Relaxed point defects in LiBO2 (Cc)

Each is one defect in a periodic cell, named by the atoms that it adds and removes. Nearby atoms may have rearranged, and its site needn't be the most stable one. Unless it was free, the lattice is the bulk crystal's, which may come from another functional.

B in place of one O atom (B31Li30O59, charge +1), loosely relaxed in r2SCAN:
120
Lattice="-3.8647 2.9438 -8.323 8.5794 2.9438 -4.159 3.1431 -5.8877 -8.3213" pbc="T T T"
B 4.664 -0.777 -18.644
O 7.365 -1.001 -17.439
Li 6.522 0.729 -17.374
B 8.67 -0.755 -16.798
Li 3.964 -2.278 -16.574
B 3.742 0.589 -16.578
B 4.702 1.666 -15.826
O 3.798 -0.635 -15.718
O 5.992 1.148 -15.538
O -0.431 -1.949 -15.343
O 8.442 -0.494 -15.294
Li 5.717 -0.766 -15.241
B 5.756 2.605 -15.113
Li 7.884 -2.25 -14.678
B 0.872 -2.21 -14.664
O 1.654 -0.982 -14.745
B 8.241 0.621 -14.523
B 3.083 -0.777 -14.434
Li 3.07 2.26 -14.323
O 3.643 -1.953 -13.75
O 5.684 2.629 -13.676
O 3.198 0.464 -13.594
O 10.154 -2.458 -13.547
O 5.817 -0.989 -13.314
O 0.689 -2.506 -13.212
O 7.741 0.466 -13.244
Li 5.054 0.792 -13.155
B 4.969 -2.206 -13.149
B 4.979 3.767 -13.059
O 7.931 -1.957 -12.76
O 0.96 0.996 -12.767
B 7.099 -0.773 -12.611
Li 0.157 -0.738 -12.641
Li 7.186 2.221 -12.551
Li 2.402 -2.197 -12.35
B 2.36 0.744 -12.37
B 9.331 -2.216 -12.335
Li 2.404 3.697 -12.321
O 2.864 -3.927 -11.72
O 4.806 -2.474 -11.692
O 9.853 -1.01 -11.657
O 2.901 1.95 -11.727
O -2.041 0.634 -11.641
O 4.796 3.451 -11.629
O 9.386 -3.423 -11.494
O 2.386 -0.461 -11.481
O 6.927 -0.471 -11.185
O 5.047 1.014 -11.23
O -0.056 2.483 -11.2
B 4.191 -3.684 -11.085
Li 4.252 -0.735 -11.066
B 4.204 2.214 -11.059
Li 4.213 5.153 -11.026
O 7.15 -3.976 -10.751
O 0.139 -1.065 -10.711
Li 6.383 -2.242 -10.552
O 7.165 1.928 -10.646
B 6.329 0.721 -10.539
Li -0.515 0.775 -10.484
Li 6.403 3.697 -10.514
Li 1.728 -3.739 -10.251
B 1.577 -0.724 -10.279
Li 8.585 -0.739 -10.258
Li 1.638 2.195 -10.309
O 2.078 3.916 -9.653
O 3.961 -3.425 -9.627
O 2.044 -1.952 -9.624
O 3.995 2.458 -9.606
O 8.493 -2.524 -9.478
O 9.105 1.008 -9.547
O 1.542 0.463 -9.419
O 4.181 -0.99 -9.145
O 6.148 0.41 -9.098
O -2.792 2.028 -9.067
O -0.858 3.406 -9.116
B 3.381 -2.213 -8.999
Li 3.411 0.747 -8.973
B 3.385 3.669 -8.995
Li 3.403 -5.122 -8.919
O 6.236 -2.04 -8.653
O -0.657 1.01 -8.567
O 6.347 3.93 -8.576
B 5.5 -0.776 -8.487
Li 5.561 2.177 -8.457
Li 5.5 -3.755 -8.396
B -1.468 2.247 -8.441
B 0.738 0.735 -8.166
Li 0.904 -2.201 -8.092
Li 7.799 0.794 -8.134
O 3.188 -2.485 -7.543
O 1.297 1.926 -7.53
O 3.198 3.408 -7.544
O 0.798 -0.478 -7.303
O 7.824 2.5 -7.29
O 3.469 1.007 -7.069
O 5.351 -0.482 -7.034
O -1.626 2.518 -6.984
B 2.603 -3.686 -6.882
Li 2.682 -0.72 -6.926
B 2.615 2.199 -6.911
O 5.602 1.939 -6.534
Li 4.742 -2.193 -6.364
B 4.768 0.732 -6.398
B -0.025 -0.737 -6.073
Li 0.059 2.208 -6.092
B 6.985 2.223 -6.088
O 2.44 2.478 -5.458
O 2.436 -3.393 -5.423
O 7.528 1.03 -5.406
O 0.004 0.471 -5.231
O 2.724 -0.975 -5.044
O 4.62 0.466 -4.949
B 1.883 -2.145 -4.815
Li 1.869 0.738 -4.821
B 4.005 -0.72 -4.323
Li 3.996 2.18 -4.314
B -0.815 0.742 -4.021
O 1.879 0.998 -2.916
Li 1.076 -0.669 -2.66
B 3.185 0.723 -2.251

B in place of one O atom (B31Li30O59, charge +3), loosely relaxed in r2SCAN:
120
Lattice="-3.8647 2.9438 -8.323 8.5794 2.9438 -4.159 3.1431 -5.8877 -8.3213" pbc="T T T"
B 4.641 -0.724 -18.575
O 4.675 0.475 -17.718
O 7.212 -0.904 -17.377
Li 6.398 0.878 -17.241
B 8.281 -0.537 -16.586
Li 3.97 -2.219 -16.461
B 3.866 0.771 -16.504
O 4.433 1.963 -15.856
O 3.894 -0.451 -15.641
O -0.35 -1.976 -15.417
O 6.56 0.999 -15.321
Li 5.746 -0.728 -15.193
O 8.32 -0.54 -15.225
B 5.74 2.216 -15.217
B 0.929 -2.014 -14.956
O 1.676 -0.918 -14.781
O 1.45 -3.301 -14.625
Li 7.752 -2.273 -14.583
B 7.827 0.751 -14.603
B 3.166 -0.674 -14.396
Li 3.159 2.222 -14.441
O 3.65 -1.9 -13.774
O 5.559 2.503 -13.771
O 10.155 -2.484 -13.545
O 3.182 0.499 -13.541
B 0.98 -3.694 -13.395
O 5.816 -0.988 -13.293
B 4.983 -2.176 -13.151
O 7.701 0.499 -13.184
B 4.928 3.671 -13.162
Li 5.023 0.77 -13.114
O 7.93 -1.928 -12.72
O 0.962 1.019 -12.726
Li 0.202 -0.684 -12.611
B 7.098 -0.723 -12.582
Li 7.087 2.136 -12.582
B 9.325 -2.216 -12.332
B 2.362 0.773 -12.324
Li 2.365 3.694 -12.348
Li 2.77 -2.135 -12.116
O 2.872 -3.99 -11.738
O 4.753 -2.461 -11.701
O 9.894 -1.024 -11.67
O -2.166 0.434 -11.707
O 2.886 1.979 -11.674
O 4.81 3.474 -11.692
O 9.335 -3.421 -11.463
O 2.39 -0.446 -11.469
O 5.054 1.076 -11.204
O -0.09 2.49 -11.171
B 4.204 -3.693 -11.075
O 6.875 -0.472 -11.146
B 4.195 2.258 -11.052
Li 4.305 -0.662 -11.02
Li 4.141 5.146 -11.023
Li 6.507 3.563 -10.848
O 0.164 -1.082 -10.733
Li -0.527 0.663 -10.662
O 7.239 1.906 -10.664
O 7.095 -3.916 -10.639
Li 6.313 -2.168 -10.504
B 6.337 0.748 -10.512
Li 1.565 -3.728 -10.296
B 1.552 -0.765 -10.277
Li 8.562 -0.768 -10.31
Li 1.601 2.201 -10.283
O 2.09 -1.978 -9.654
O 4.027 -3.425 -9.632
O 9.155 0.908 -9.648
O 3.991 2.559 -9.599
O 1.997 3.932 -9.612
O 1.523 0.458 -9.423
O -2.759 1.948 -9.19
Li 3.419 -5.152 -9.066
O 4.221 -0.991 -9.141
O 6.119 0.494 -9.074
O -0.872 3.328 -9.074
B 3.408 -2.209 -9.013
Li 3.428 0.762 -8.995
B 3.273 3.673 -8.967
B -1.42 2.068 -8.887
O 6.562 3.829 -8.843
Li 5.649 -3.634 -8.568
O 6.343 -1.911 -8.582
B 5.517 -0.703 -8.451
O -0.715 0.948 -8.532
Li 5.552 2.212 -8.452
Li 0.857 -2.227 -8.186
B 0.785 0.688 -8.173
Li 7.828 0.723 -8.227
O 3.227 -2.5 -7.558
O 1.254 1.911 -7.537
O 3.123 3.414 -7.534
O 0.837 -0.504 -7.343
O 7.825 2.44 -7.309
O 3.437 1.019 -7.065
O 5.328 -0.439 -7.002
B 2.611 -3.663 -6.93
Li 2.695 -0.745 -6.926
B 2.581 2.19 -6.915
O 5.563 1.98 -6.522
B 4.74 0.758 -6.385
Li 4.725 -2.114 -6.345
B 0.065 -0.813 -6.11
B 6.957 2.207 -6.094
Li 0.31 2.156 -5.945
O 2.53 -3.464 -5.463
O 2.402 2.483 -5.452
O 7.491 1.003 -5.438
O 0.21 0.359 -5.197
O 2.715 -1.049 -5.003
O 4.541 0.492 -4.926
B 1.881 -2.249 -4.843
Li 2.04 0.704 -4.828
B 3.986 -0.726 -4.312
Li 4.004 2.223 -4.245
B -0.65 0.612 -4.053
Li 1.111 -0.773 -2.86
O 1.887 0.992 -2.906
B 3.187 0.754 -2.271

B in place of one O atom (B31Li30O59, charge +5), loosely relaxed in r2SCAN:
120
Lattice="-3.8647 2.9438 -8.323 8.5794 2.9438 -4.159 3.1431 -5.8877 -8.3213" pbc="T T T"
B 4.868 -0.863 -18.686
O 7.385 -1.022 -17.435
Li 7.166 0.81 -17.395
B 8.7 -0.804 -16.788
Li 3.963 -2.166 -16.452
B 4.998 0.832 -16.053
O 4.224 -0.276 -15.971
O 6.222 1.09 -15.525
O -0.402 -1.944 -15.364
O 8.462 -0.536 -15.283
Li 6.257 -0.858 -15.121
B 6.154 2.45 -15.037
Li 8.03 -2.337 -14.668
B 0.865 -2.243 -14.66
O 1.679 -0.972 -14.727
B 8.288 0.574 -14.487
Li 2.942 2.193 -14.339
B 2.902 -0.792 -14.099
O 3.629 -1.918 -13.832
O 5.659 2.501 -13.778
O 10.124 -2.544 -13.569
O 3.16 0.459 -13.539
O 5.828 -1.006 -13.309
O 0.662 -2.5 -13.207
B 4.961 -2.189 -13.175
O 7.774 0.413 -13.221
Li 5.037 0.725 -13.108
B 4.971 3.719 -13.134
O 7.921 -2.022 -12.737
O 0.928 1.061 -12.713
B 7.111 -0.804 -12.586
Li 0.298 -0.695 -12.598
Li 7.236 2.18 -12.502
B 9.325 -2.238 -12.367
Li 2.454 3.666 -12.418
Li 2.387 -2.268 -12.258
B 2.304 0.793 -12.29
O 2.862 -3.987 -11.737
O 4.702 -2.44 -11.732
O -2.135 0.551 -11.668
O 2.87 1.968 -11.691
O 4.808 3.405 -11.715
O 9.852 -1.072 -11.65
O 9.444 -3.485 -11.478
O 2.302 -0.467 -11.506
O 6.912 -0.492 -11.178
O 5.023 0.995 -11.245
B 4.127 -3.648 -11.099
Li 4.14 -0.68 -11.065
B 4.208 2.198 -11.078
O -0.04 2.604 -11.135
Li 4.32 5.098 -11.064
O 0.076 -1.078 -10.703
Li 6.093 -2.071 -10.596
O 7.149 1.896 -10.613
B 6.294 0.697 -10.542
Li -0.36 0.808 -10.474
Li 6.394 3.643 -10.52
B 1.529 -0.723 -10.276
Li 8.59 -0.631 -10.322
Li 1.74 -3.799 -10.241
Li 1.677 2.228 -10.22
O 7.59 -3.099 -10.059
O 3.876 -3.434 -9.669
O 1.977 -1.966 -9.66
O 4.011 2.461 -9.63
O 2.096 3.967 -9.589
O 1.494 0.476 -9.457
O 4.08 -0.971 -9.178
O 6.07 0.364 -9.106
O -2.799 1.98 -9.128
O -0.939 3.464 -9.092
Li 3.341 -5.18 -8.955
B 3.305 -2.201 -9.038
Li 3.367 0.772 -8.955
B 3.454 3.631 -8.968
B 7.335 -2.438 -8.794
O 6.024 -2.108 -8.624
O 8.259 -1.25 -8.576
O -0.684 1.031 -8.596
O 6.353 3.91 -8.601
B 5.365 -0.758 -8.484
Li 5.59 2.139 -8.495
B -1.514 2.204 -8.417
Li 5.187 -3.759 -8.329
Li 7.787 0.72 -8.309
B 0.72 0.756 -8.188
Li 0.915 -2.209 -8.073
O 3.145 -2.494 -7.592
O 1.284 1.964 -7.582
O 3.255 3.371 -7.543
O 0.76 -0.451 -7.351
O 7.8 2.444 -7.354
O 5.244 -0.52 -7.03
O 3.416 0.997 -7.039
O -1.659 2.498 -6.983
B 2.603 -3.684 -6.921
Li 2.638 -0.713 -6.937
B 2.597 2.197 -6.924
O 5.602 1.875 -6.59
B 4.724 0.726 -6.412
Li 4.61 -2.184 -6.336
B 6.973 2.145 -6.162
B -0.023 -0.729 -6.108
Li 0.06 2.178 -6.111
O 2.52 -3.344 -5.457
O 0.587 -1.914 -5.474
O 7.552 0.928 -5.522
O 2.373 2.495 -5.472
O 0.002 0.465 -5.263
O 2.706 -0.938 -4.981
B 1.895 -2.14 -4.896
O 4.6 0.503 -4.928
Li 1.841 0.756 -4.891
B 3.987 -0.665 -4.327
Li 3.877 2.181 -4.335
B -0.821 0.698 -4.062
O 1.974 1.094 -2.937
Li 0.987 -0.733 -2.758
B 2.934 0.485 -2.161

B in place of one O atom (B31Li30O59, charge -1, atomic moments summing to 1.1 μB), loosely relaxed in r2SCAN:
120
Lattice="-3.8647 2.9438 -8.323 8.5794 2.9438 -4.159 3.1431 -5.8877 -8.3213" pbc="T T T"
B 4.714 -0.741 -18.582
O 4.782 0.467 -17.729
O 7.335 -1.091 -17.405
Li 6.727 0.715 -17.287
B 8.646 -0.779 -16.637
Li 3.961 -2.21 -16.452
B 3.962 0.756 -16.525
O 4.459 1.986 -15.879
O 4.06 -0.415 -15.64
O -0.393 -1.868 -15.507
O 6.598 1.015 -15.357
Li 5.914 -0.762 -15.252
O 8.339 -0.575 -15.168
B 5.772 2.214 -15.233
O 1.831 -0.956 -15.075
B 0.94 -2.113 -14.767
Li 7.862 -2.29 -14.621
B 7.869 0.704 -14.638
B 3.153 -0.722 -14.502
Li 3.202 2.183 -14.418
O 3.687 -1.944 -13.846
O 5.566 2.477 -13.779
O 10.142 -2.491 -13.559
O 3.158 0.443 -13.566
O 5.831 -1.021 -13.302
B 0.736 -2.432 -13.189
B 4.979 -2.215 -13.189
O 7.675 0.492 -13.175
Li 5.03 0.718 -13.177
B 4.97 3.687 -13.15
O 0.928 0.978 -12.775
O 7.922 -1.967 -12.704
B 7.107 -0.736 -12.588
Li 7.08 2.225 -12.554
Li -0.03 -0.62 -12.509
B 2.334 0.725 -12.358
Li 2.608 -2.172 -12.253
B 9.339 -2.213 -12.336
Li 2.403 3.697 -12.323
O 4.755 -2.477 -11.726
O 9.858 -0.98 -11.726
O -2.163 0.458 -11.708
O 2.868 1.958 -11.738
O 4.81 3.418 -11.686
O 2.87 -3.993 -11.649
O 9.419 -3.414 -11.459
O 2.407 -0.43 -11.44
O 5.031 1.001 -11.248
O -0.058 2.463 -11.195
B 4.194 -3.71 -11.076
Li 4.264 -0.723 -11.059
O 6.912 -0.47 -11.136
B 4.185 2.201 -11.092
Li 4.329 5.199 -10.985
O 7.167 -3.938 -10.683
O 7.123 1.961 -10.652
Li 6.357 -2.205 -10.55
O 0.152 -1.033 -10.631
Li -0.637 0.726 -10.502
B 6.314 0.743 -10.532
Li 6.32 3.772 -10.394
Li 1.541 -3.703 -10.308
B 1.553 -0.754 -10.263
Li 8.653 -0.746 -10.255
Li 1.63 2.166 -10.271
O 2.103 -1.975 -9.651
O 4.048 -3.416 -9.628
O 9.057 1.012 -9.582
O 3.961 2.425 -9.638
O 2.041 3.908 -9.614
O 1.589 0.438 -9.363
O 4.271 -1.017 -9.167
O -2.766 1.932 -9.192
O 6.119 0.479 -9.081
O -0.834 3.383 -9.139
Li 3.434 -5.156 -9.027
B 3.421 -2.213 -9.011
Li 3.436 0.696 -8.982
B 3.36 3.632 -8.986
Li 5.636 -3.686 -8.577
O 6.423 -1.934 -8.635
O -0.643 0.974 -8.626
B 5.562 -0.749 -8.47
B -1.467 2.201 -8.501
Li 5.464 2.164 -8.407
O 6.31 3.82 -8.413
Li 0.828 -2.188 -8.209
B 0.735 0.713 -8.168
Li 7.798 0.752 -8.183
O 3.206 -2.438 -7.564
O 1.255 1.906 -7.491
O 3.184 3.334 -7.538
O 0.772 -0.485 -7.292
O 7.852 2.428 -7.263
O 3.451 0.951 -7.066
O -1.656 2.489 -7.103
B 2.615 -3.667 -6.964
O 5.368 -0.503 -7.013
Li 2.63 -0.754 -6.892
B 2.592 2.152 -6.905
O 5.581 1.908 -6.507
Li 4.794 -2.266 -6.383
B 4.762 0.696 -6.386
B -0.064 -0.729 -6.084
Li -0.091 2.236 -6.069
B 6.981 2.179 -6.084
O 2.4 -3.388 -5.506
O 7.498 0.979 -5.419
O 2.458 2.45 -5.449
O -0.045 0.472 -5.215
O 2.663 -0.993 -4.991
O 4.583 0.442 -4.938
B 1.819 -2.199 -4.849
Li 1.824 0.737 -4.834
B 3.977 -0.746 -4.318
Li 3.992 2.17 -4.271
B -0.848 0.69 -3.962
O 1.913 0.993 -2.932
Li 1.122 -0.756 -2.755
B 3.21 0.717 -2.241

B in place of one O atom (B31Li30O59, charge -3), loosely relaxed in r2SCAN:
120
Lattice="-3.8647 2.9438 -8.323 8.5794 2.9438 -4.159 3.1431 -5.8877 -8.3213" pbc="T T T"
B 4.678 -0.744 -18.579
O 4.745 0.45 -17.694
O 7.371 -1.021 -17.466
Li 6.545 0.693 -17.292
B 8.668 -0.765 -16.761
Li 3.973 -2.253 -16.569
B 3.912 0.702 -16.471
O 4.425 1.909 -15.803
O 3.975 -0.547 -15.673
O 6.576 0.979 -15.373
O -0.424 -1.964 -15.312
O 8.452 -0.512 -15.308
Li 5.806 -0.77 -15.196
B 5.747 2.194 -15.208
O 1.765 -1.049 -14.829
B 0.899 -2.212 -14.653
Li 7.884 -2.239 -14.656
B 7.899 0.718 -14.662
B 3.164 -0.783 -14.418
Li 0.951 0.67 -14.439
Li 3.179 2.155 -14.298
O 5.608 2.49 -13.755
O 3.659 -1.998 -13.747
O 3.334 0.4 -13.61
O 10.182 -2.481 -13.534
O 5.82 -1.032 -13.281
O 0.699 -2.518 -13.207
O 7.665 0.427 -13.208
B 4.967 -2.224 -13.129
Li 5.088 0.737 -13.087
B 5.017 3.709 -13.13
O 7.943 -1.971 -12.746
B 7.11 -0.767 -12.586
Li 7.225 2.224 -12.63
Li -0.174 -0.927 -12.52
B 2.464 0.705 -12.375
B 0.873 0.796 -12.363
Li 2.327 3.636 -12.395
B 9.347 -2.204 -12.332
Li 2.334 -2.074 -12.151
O 3.116 2.022 -11.839
O 4.801 -2.475 -11.68
O 9.867 -1.001 -11.693
O -2.285 0.464 -11.689
O 4.947 3.452 -11.669
O 2.839 -3.929 -11.65
O 9.376 -3.422 -11.468
O 2.639 -0.407 -11.345
O 5.11 0.99 -11.189
O 6.942 -0.511 -11.124
B 4.299 2.228 -11.095
O -0.249 2.598 -11.101
Li 4.239 5.127 -11.051
B 4.176 -3.663 -11.027
B 1.234 -0.054 -10.969
Li 4.317 -0.771 -10.934
O 7.168 1.941 -10.68
O 7.127 -3.883 -10.632
O 0.101 -1.06 -10.555
Li -0.643 0.797 -10.626
Li 1.544 2.13 -10.618
B 6.368 0.719 -10.502
Li 6.43 3.683 -10.491
Li 6.285 -2.208 -10.426
Li 8.666 -0.746 -10.254
Li 1.574 -3.681 -10.25
O 2.072 3.901 -9.662
O 4.161 -3.44 -9.573
O 9.02 1.003 -9.603
O 4.048 2.472 -9.632
O 2.194 -2.183 -9.516
O 1.507 0.643 -9.439
O -2.771 1.992 -9.153
O 4.289 -1.028 -9.058
Li 3.323 0.627 -9.145
O 6.188 0.455 -9.04
O -0.918 3.477 -9.033
B 3.394 3.642 -9.022
Li 3.452 -5.1 -8.932
B 3.405 -2.291 -8.938
O -0.68 1.046 -8.585
O 6.348 3.904 -8.558
O 6.393 -1.962 -8.535
Li 0.854 -2.084 -8.371
B 5.549 -0.75 -8.389
B -1.484 2.249 -8.442
Li 5.51 2.152 -8.406
Li 5.578 -3.656 -8.345
B 0.748 0.797 -8.245
Li 7.855 0.727 -8.12
O 3.212 3.392 -7.559
O 1.263 1.961 -7.467
O 3.307 -2.536 -7.424
O 0.785 -0.445 -7.336
O 7.828 2.481 -7.286
O 3.462 0.998 -7.103
O -1.669 2.472 -6.976
B 2.605 -3.681 -6.865
Li 2.67 -0.774 -6.913
O 5.382 -0.466 -6.94
B 2.606 2.183 -6.916
O 5.594 1.946 -6.486
B 4.73 0.72 -6.34
B -0.026 -0.728 -6.116
Li 0.011 2.21 -6.079
B 6.997 2.205 -6.075
O 2.285 -3.447 -5.433
O 7.538 1.004 -5.416
O 2.47 2.473 -5.448
O -0.009 0.49 -5.225
O 2.521 -0.948 -4.963
O 4.471 0.508 -4.92
B 1.771 -2.182 -4.826
Li 1.86 0.767 -4.809
B 3.885 -0.788 -4.225
Li 3.958 2.195 -4.23
B -0.816 0.744 -3.992
O 1.843 1.051 -2.908
Li 1.15 -0.712 -2.753
B 3.109 0.806 -2.174

B in place of one O atom (B31Li30O59, charge +2, atomic moments summing to 0.8 μB), loosely relaxed in r2SCAN:
120
Lattice="-3.8647 2.9438 -8.323 8.5794 2.9438 -4.159 3.1431 -5.8877 -8.3213" pbc="T T T"
B 4.662 -0.784 -18.64
Li 6.57 0.726 -17.479
O 7.362 -0.999 -17.438
B 8.673 -0.761 -16.799
B 3.686 0.546 -16.623
Li 3.952 -2.276 -16.55
B 4.793 1.561 -15.846
O 3.831 -0.581 -15.703
O 6.055 1.165 -15.568
O -0.429 -1.943 -15.342
O 8.455 -0.502 -15.293
Li 5.769 -0.801 -15.228
B 5.918 2.585 -15.056
O 1.663 -0.982 -14.761
Li 7.898 -2.262 -14.673
B 0.875 -2.213 -14.662
B 8.27 0.606 -14.514
B 3.073 -0.77 -14.416
Li 3.012 2.237 -14.281
O 3.643 -1.949 -13.771
O 5.677 2.589 -13.689
O 3.191 0.46 -13.584
O 10.154 -2.479 -13.54
O 5.827 -0.987 -13.318
O 0.691 -2.508 -13.213
B 4.966 -2.199 -13.153
O 7.752 0.464 -13.241
Li 5.029 0.757 -13.103
B 4.971 3.772 -13.066
O 7.936 -1.966 -12.751
O 0.954 1.001 -12.758
B 7.11 -0.776 -12.611
Li 0.185 -0.746 -12.641
Li 7.217 2.208 -12.526
B 2.351 0.748 -12.356
Li 2.411 -2.201 -12.349
B 9.335 -2.218 -12.329
Li 2.404 3.708 -12.328
O 2.863 -3.932 -11.728
O 4.792 -2.462 -11.7
O 9.857 -1.01 -11.655
O 2.893 1.96 -11.728
O -2.068 0.64 -11.628
O 4.794 3.443 -11.649
O 9.393 -3.417 -11.466
O 2.379 -0.459 -11.483
O 6.918 -0.471 -11.188
O 5.041 1.012 -11.221
O -0.059 2.501 -11.197
B 4.183 -3.676 -11.093
Li 4.238 -0.733 -11.057
B 4.197 2.211 -11.059
Li 4.234 5.145 -11.033
O 7.149 -3.959 -10.733
O 0.132 -1.068 -10.707
Li 6.35 -2.23 -10.571
O 7.157 1.926 -10.637
B 6.322 0.719 -10.535
Li -0.444 0.801 -10.476
Li 6.398 3.693 -10.514
B 1.576 -0.717 -10.279
Li 8.573 -0.718 -10.288
Li 1.644 2.213 -10.297
Li 1.74 -3.751 -10.247
O 3.95 -3.421 -9.634
O 2.038 -1.946 -9.627
O 3.984 2.47 -9.615
O 2.066 3.937 -9.626
O 8.481 -2.488 -9.456
O 9.108 1 -9.548
O 1.534 0.469 -9.422
O 4.172 -0.986 -9.145
O 6.141 0.407 -9.092
O -2.79 2.013 -9.082
O -0.871 3.416 -9.104
B 3.371 -2.211 -9.002
Li 3.402 0.757 -8.974
B 3.383 3.672 -8.987
Li 3.398 -5.13 -8.926
O 6.226 -2.039 -8.643
O -0.66 1.008 -8.573
O 6.348 3.928 -8.581
B 5.476 -0.761 -8.484
Li 5.545 2.184 -8.458
Li 5.429 -3.757 -8.398
B -1.468 2.242 -8.441
B 0.738 0.739 -8.164
Li 7.77 0.811 -8.158
Li 0.915 -2.198 -8.092
O 3.187 -2.479 -7.545
O 1.294 1.928 -7.527
O 3.203 3.404 -7.54
O 0.784 -0.477 -7.306
O 7.823 2.499 -7.293
O 3.465 1.005 -7.067
O 5.34 -0.49 -7.034
O -1.639 2.514 -6.989
B 2.607 -3.678 -6.892
Li 2.674 -0.71 -6.929
B 2.615 2.195 -6.909
O 5.605 1.93 -6.537
Li 4.72 -2.195 -6.354
B 4.761 0.732 -6.4
B -0.03 -0.737 -6.074
Li 0.05 2.203 -6.09
B 6.985 2.214 -6.097
O 2.431 2.487 -5.46
O 2.447 -3.378 -5.421
O 7.538 0.999 -5.439
O 0.004 0.468 -5.237
O 2.717 -0.965 -5.036
O 4.618 0.469 -4.948
B 1.886 -2.135 -4.845
Li 1.862 0.749 -4.823
B 4.005 -0.712 -4.318
Li 3.979 2.18 -4.31
B -0.817 0.739 -4.028
O 1.882 1.014 -2.915
Li 1.072 -0.641 -2.665
B 3.178 0.735 -2.24

B in place of one O atom (B31Li30O59, charge +4, atomic moments summing to 0.6 μB), loosely relaxed in r2SCAN:
120
Lattice="-3.8647 2.9438 -8.323 8.5794 2.9438 -4.159 3.1431 -5.8877 -8.3213" pbc="T T T"
B 4.939 -0.722 -18.526
O 7.45 -1.06 -17.457
Li 7.091 0.754 -17.466
B 8.728 -0.81 -16.792
Li 3.963 -2.14 -16.491
B 5.151 0.695 -16.358
O 4.152 -0.277 -15.924
O 6.263 1.069 -15.573
O -0.394 -1.941 -15.368
O 8.491 -0.537 -15.287
Li 6.175 -0.846 -15.123
B 6.097 2.39 -15.089
O 1.704 -0.99 -14.764
B 0.88 -2.248 -14.666
Li 8.01 -2.318 -14.649
B 8.274 0.579 -14.51
Li 3.079 2.156 -14.507
B 2.952 -0.77 -14.174
O 3.646 -1.91 -13.826
O 5.62 2.475 -13.814
O 10.136 -2.548 -13.549
O 3.149 0.47 -13.547
O 5.831 -1.002 -13.299
O 0.691 -2.504 -13.214
B 4.968 -2.184 -13.165
O 7.767 0.422 -13.235
Li 5.021 0.723 -13.144
B 4.956 3.699 -13.148
O 7.93 -2.005 -12.726
O 0.916 1.05 -12.713
B 7.117 -0.793 -12.585
Li 0.261 -0.714 -12.606
Li 7.194 2.179 -12.517
Li 2.43 3.677 -12.378
Li 2.403 -2.248 -12.287
B 9.337 -2.231 -12.338
B 2.301 0.789 -12.306
O 2.875 -3.978 -11.739
O 4.712 -2.431 -11.716
O 9.868 -1.042 -11.661
O -2.174 0.527 -11.683
O 2.863 1.956 -11.68
O 4.805 3.389 -11.725
O 2.308 -0.466 -11.504
O 9.44 -3.427 -11.427
O 5.033 0.991 -11.262
O 6.926 -0.476 -11.176
B 4.134 -3.64 -11.091
Li 4.139 -0.672 -11.056
B 4.201 2.185 -11.08
O -0.058 2.583 -11.13
Li 4.311 5.093 -11.077
O 0.084 -1.073 -10.709
Li 6.113 -2.055 -10.572
O 7.15 1.91 -10.617
B 6.298 0.704 -10.541
Li -0.395 0.786 -10.484
Li 6.359 3.639 -10.507
B 1.525 -0.721 -10.28
Li 8.595 -0.697 -10.279
Li 1.742 -3.792 -10.233
Li 1.665 2.251 -10.226
O 7.535 -3.104 -9.993
O 3.872 -3.419 -9.666
O 1.972 -1.956 -9.642
O 4.02 2.445 -9.629
O 2.132 3.962 -9.579
O 1.489 0.484 -9.458
O 4.052 -0.943 -9.165
O 6.055 0.38 -9.106
O -2.8 1.957 -9.14
O -0.954 3.446 -9.092
Li 3.353 -5.185 -8.958
B 3.296 -2.187 -9.023
B 3.466 3.633 -8.97
Li 3.344 0.788 -8.944
B 7.283 -2.413 -8.705
O 5.958 -2.09 -8.597
O -0.685 1.018 -8.6
O 6.387 3.9 -8.594
O 8.176 -1.224 -8.508
B 5.342 -0.739 -8.475
Li 5.58 2.146 -8.474
B -1.518 2.188 -8.418
Li 5.187 -3.764 -8.339
Li 7.794 0.707 -8.323
B 0.723 0.76 -8.188
Li 0.886 -2.204 -8.065
O 3.166 -2.481 -7.577
O 1.284 1.975 -7.58
O 3.273 3.376 -7.532
O 0.77 -0.444 -7.349
O 7.808 2.44 -7.335
O 5.249 -0.491 -7.017
O 3.413 1.001 -7.029
O -1.665 2.475 -6.986
B 2.613 -3.673 -6.919
Li 2.646 -0.715 -6.924
B 2.603 2.208 -6.92
O 5.592 1.892 -6.567
B 4.72 0.736 -6.388
Li 4.67 -2.183 -6.347
B -0.017 -0.73 -6.11
B 6.969 2.147 -6.141
Li 0.06 2.18 -6.108
O 2.524 -3.352 -5.458
O 0.583 -1.928 -5.496
O 7.53 0.924 -5.508
O 2.385 2.503 -5.465
O 0.028 0.453 -5.246
O 2.693 -0.948 -4.968
B 1.883 -2.159 -4.893
O 4.578 0.512 -4.909
Li 1.866 0.761 -4.89
B 3.981 -0.674 -4.325
Li 3.893 2.193 -4.263
B -0.802 0.692 -4.048
O 1.98 1.101 -2.934
Li 1 -0.748 -2.766
B 2.935 0.484 -2.159
